Relaxed structures from a DFT study of an interstitial O2 molecule in amorphous In-Ga-Zn oxide (In:Ga:Zn = 2:3:1)

They can include metastable forms and reference structures, such as a clean host or a free molecule. Learned potentials proposed many of the starting structures, and made any amorphous part.

A periodic cell (Ga36In24O104Zn12, charge -2), relaxed in HSE06:
176
Lattice="12.983 0 0 0 12.983 0 0 0 12.983" pbc="T T T"
O 2.91 11.612 0.021
Ga 8.935 4.402 0.132
Ga 4.825 12.084 0.149
O 0.102 4.149 0.18
O 3.622 4.268 0.168
In 2.117 9.653 0.219
Ga 9.934 9.019 0.546
O 5.339 9.949 0.55
O 6.606 12.288 0.5
In 7.581 1.059 0.811
O 0.323 12.679 0.833
Ga 6.269 6.274 0.893
Ga 5.044 3.434 0.955
Zn 1.954 3.61 1.026
Ga 11.942 5.337 0.98
Zn 7.22 10.544 1.004
O 12.602 7.084 1.145
O 4.278 0.392 1.417
O 11.646 2.167 1.381
O 8.787 3.06 1.396
O 11.259 9.806 1.594
In 2.252 12.893 1.563
O 6.044 4.769 1.922
O 9.194 8.077 1.928
O 3.109 8.928 1.942
O 0.749 9.974 1.906
O 9.305 0.207 1.977
In 2.171 6.884 2.013
O 6.372 7.67 2.011
Ga 4.927 8.812 2.049
Zn 12.263 11.466 1.96
O 1.728 1.868 2.067
Ga 10.099 1.89 2.166
O 1.571 4.949 2.427
Ga 12.348 8.494 2.374
Ga 12.918 1.625 2.538
O 4.324 2.936 2.567
O 6.823 1.679 2.729
O 11.543 5.012 2.733
Ga 5.077 1.153 2.914
O 7.75 10.665 2.905
O 3.826 6.6 3.213
O 12.351 0.031 3.3
Ga 9.059 11.957 3.317
In 7.785 3.474 3.357
O 0.881 7.89 3.41
Ga 9.432 9.068 3.436
O 2.49 11.754 3.378
Ga 0.183 4.588 3.543
O 8.518 5.423 3.485
Ga 1.732 9.993 3.49
Zn 7.284 6.933 3.593
In 4.719 4.767 3.669
O 5.236 9.289 3.807
O 5.36 12.224 3.841
O 9.687 2.437 3.87
O 11.137 8.12 3.911
O 0.242 2.842 3.956
In 10.352 6.147 4.036
O 10.195 10.667 3.965
Ga 6.318 10.719 4.089
Zn 2.236 2.364 4.266
O 3.985 1.208 4.471
O 8.343 8.198 4.684
O 0.303 10.644 4.697
Ga 3.693 12.343 4.658
O 8.491 12.887 4.797
O 6.335 3.813 4.868
O 5.849 6.396 4.897
O 0.123 5.728 4.988
In 4.172 7.781 4.987
O 2.527 9.144 4.963
O 3.607 3.807 5.219
Ga 1.029 7.356 5.183
Ga 9.686 1.244 5.256
Zn 11.576 9.836 5.278
In 0.012 12.715 5.271
O 1.525 1.06 5.629
O 10.732 5.198 5.81
O 6.91 10.644 5.836
O 11.089 0.333 6.006
In 5.13 2.324 6.002
O 2.558 6.665 5.993
O 0.063 8.463 6.338
O 3.422 11.635 6.33
Ga 7.478 12.322 6.291
O 8.916 2.407 6.437
Ga 6.322 5.228 6.376
In 7.137 8.449 6.357
O 1.304 3.831 6.463
Ga 12.607 4.718 6.517
Ga 2.872 4.914 6.534
O 6.437 0.81 6.622
In 1.616 10.137 6.582
Ga 9.977 3.847 6.776
O 5.071 8.536 6.782
O 10.602 10.525 6.906
Ga 1.725 2.116 7.185
O 11.67 3.228 7.175
O 7.427 6.515 7.152
O 0.404 11.665 7.167
O 4.631 5.652 7.287
O 3.596 1.624 7.362
O 6.23 3.52 7.453
Ga 10.534 12.297 7.491
O 8.701 12.659 7.641
Zn 4.575 10.177 7.821
Ga 3.721 12.832 7.789
O 12.904 6.003 7.888
O 10.479 7.813 7.922
Ga 12.308 7.751 7.891
In 7.782 1.694 8.079
O 9.164 4.607 8.145
O 8.026 9.138 8.142
O 2.768 9.275 8.132
Zn 9.104 6.485 8.179
Ga 9.84 9.515 8.218
O 2.953 4.383 8.425
O 5.231 11.92 8.388
O 0.678 1.336 8.473
In 4.125 7.391 8.47
O 2.015 3.38 8.837
Ga 0.578 12.49 8.808
In 11.735 2.066 8.906
O 11.532 12.899 8.89
In 5.062 4.249 9.025
O 2.525 12.312 9.058
O 12.809 8.978 9.161
O 9.573 2.056 9.353
O 5.268 9.075 9.443
In 0.669 5.356 9.71
Ga 7.095 9.432 9.675
O 6.719 1.147 9.784
O 2.385 6.966 9.784
O 10.034 10.293 9.832
Zn 8.862 4.092 9.898
In 1.754 8.936 9.964
Ga 6.029 12.447 9.977
O 12.358 3.715 10.087
O 4.965 6.147 10.07
O 6.869 4.192 10.225
O 9.105 6.239 10.294
O 7.292 11.139 10.341
O 4.304 2.871 10.428
O 0.566 11.657 10.508
Ga 2.525 2.896 10.664
In 6.997 6.21 10.872
O 12.312 6.461 10.911
In 11.843 9.936 10.858
Zn 2.912 11.724 10.865
Zn 6.123 2.478 11.067
O 1.945 4.603 11.133
O 7.105 8.287 11.125
Ga 9.732 1.721 11.179
O 3.238 9.63 11.314
O 4.746 12.354 11.285
O 11.576 1.596 11.421
Ga 10.533 6.628 11.389
In 9.121 11.495 11.408
O 1.316 1.905 11.627
O 9.245 3.405 11.648
Ga 12.79 3.043 11.74
In 3.402 5.927 11.713
In 5.137 8.857 11.681
O 0.606 9.206 11.806
In 12.669 12.894 11.921
O 8.741 0.493 12.023
O 10.708 8.358 11.994
O 11.125 11.515 12.015
Zn 0.29 7.346 12.31
O 5.054 6.942 12.63
O 7.599 5.627 12.807
O 2.18 7.2 12.93
O 8.692 10.184 12.915
O 6.207 2.442 12.951
O 10.403 5.542 12.966
